Relaxed structures: CaPtO3

In CaPtO3, every O atom was replaced by S or Se. Each began in the structure of CaPtO3, and the atoms and the lattice relaxed within its symmetry.

CaPtO3 (P63/mmc), unstable to distortion according to a learned potential, relaxed in r2SCAN (VASP):
{"group": "P6_3/mmc", "cell": {"a": 5.215, "c": 5.607}, "sites": [["Ca", "2d", "1/3", "2/3", 0.75], ["O", "6h", 0.1622, 0.3245, 0.25], ["Pt", "2a", 0, 0, 0]]}

CaPtO3 (P63/mmc), unstable to distortion according to a learned potential, relaxed in PBEsol (VASP):
{"group": "P6_3/mmc", "cell": {"a": 5.16, "c": 5.634}, "sites": [["Ca", "2d", "1/3", "2/3", 0.75], ["O", "6h", 0.1623, 0.3246, 0.25], ["Pt", "2a", 0, 0, 0]]}

CaPtS3 (P63/mmc), unstable to distortion according to a learned potential, relaxed in r2SCAN (VASP):
{"group": "P6_3/mmc", "cell": {"a": 6.347, "c": 6.281}, "sites": [["Ca", "2d", "1/3", "2/3", 0.75], ["Pt", "2a", 0, 0, 0], ["S", "6h", 0.1635, 0.327, 0.25]]}

CaPtS3 (P63/mmc), unstable to distortion according to a learned potential, relaxed in PBEsol (VASP):
{"group": "P6_3/mmc", "cell": {"a": 6.229, "c": 6.305}, "sites": [["Ca", "2d", "1/3", "2/3", 0.75], ["Pt", "2a", 0, 0, 0], ["S", "6h", 0.1648, 0.3295, 0.25]]}

CaPtSe3 (P63/mmc), unstable to distortion according to a learned potential, relaxed in PBEsol (VASP):
{"group": "P6_3/mmc", "cell": {"a": 6.444, "c": 6.72}, "sites": [["Ca", "2d", "1/3", "2/3", 0.75], ["Pt", "2a", 0, 0, 0], ["Se", "6h", 0.1675, 0.335, 0.25]]}
